Relaxed structures from a DFT study of the 180° domain wall on (100) in polar orthorhombic (Pca21) Hf0.75Ce0.25O2

They can include metastable forms and reference structures, such as a clean host or a free molecule. Learned potentials proposed many of the starting structures, and made any amorphous part.

The unit cell (1 Ce, 3 Hf and 8 O atoms), relaxed in r2SCAN+rVV10:
12
Lattice="5.3066 0 0 0 5.1355 0 0 0 5.147" pbc="T T T"
O 2.049 4.202 0.705
O 4.585 3.333 0.754
O 3.831 1.097 1.314
O 1.274 1.529 1.304
Hf 2.481 0.104 2.558
Hf 5.119 2.459 2.554
O 0.767 4.18 3.104
O 3.461 3.626 3.391
O 3.982 1.187 3.812
O 1.406 1.511 3.82
Hf 2.79 2.452 5.146
Ce 0.096 5.134 5.095

The unit cell (1 Ce, 3 Hf and 8 O atoms), relaxed in LDA:
12
Lattice="5.2503 0 0 0 5.0958 0 0 0 5.1" pbc="T T T"
Hf 2.758 2.433 0
O 2.019 4.17 0.708
O 4.526 3.313 0.759
O 3.795 1.089 1.291
O 1.261 1.517 1.279
Hf 2.457 0.106 2.534
Hf 5.063 2.436 2.533
O 0.772 4.137 3.088
O 3.438 3.606 3.378
O 3.932 1.179 3.768
O 1.387 1.495 3.773
Ce 0.094 5.092 5.04

The unit cell (1 Ce, 3 Hf and 8 O atoms), relaxed in HSE06:
12
Lattice="5.3168 0 0 0 5.1399 0 0 0 5.1588" pbc="T T T"
O 2.014 4.18 0.731
O 4.571 3.385 0.782
O 3.824 1.112 1.295
O 1.248 1.504 1.293
Hf 2.487 0.097 2.547
Hf 5.135 2.467 2.545
O 0.789 4.16 3.162
O 3.48 3.644 3.419
O 4.02 1.199 3.808
O 1.432 1.488 3.822
Ce 0.1 0.001 5.092
Hf 2.8 2.465 5.14

The unit cell (1 Ce, 3 Hf and 8 O atoms), relaxed in r2SCAN:
12
Lattice="5.3225 0 0 0 5.1478 0 0 0 5.1643" pbc="T T T"
O 2.041 4.198 0.719
O 4.585 3.357 0.771
O 3.832 1.104 1.31
O 1.267 1.526 1.304
Hf 2.49 0.102 2.56
Hf 5.137 2.468 2.555
O 0.781 4.176 3.129
O 3.478 3.647 3.415
O 4.006 1.2 3.817
O 1.423 1.504 3.829
Ce 0.096 5.146 5.103
Hf 2.799 2.461 5.158

The unit cell (1 Ce, 3 Hf and 8 O atoms), relaxed in PBEsol:
12
Lattice="5.298 0 0 0 5.1329 0 0 0 5.1439" pbc="T T T"
O 2.029 4.193 0.717
O 4.563 3.349 0.769
O 3.824 1.099 1.3
O 1.266 1.524 1.291
Hf 5.11 2.457 2.55
Hf 2.479 0.103 2.553
O 0.78 4.164 3.123
O 3.465 3.632 3.404
O 3.98 1.19 3.8
O 1.409 1.5 3.808
Ce 0.099 -0.001 5.082
Hf 2.786 2.453 5.141
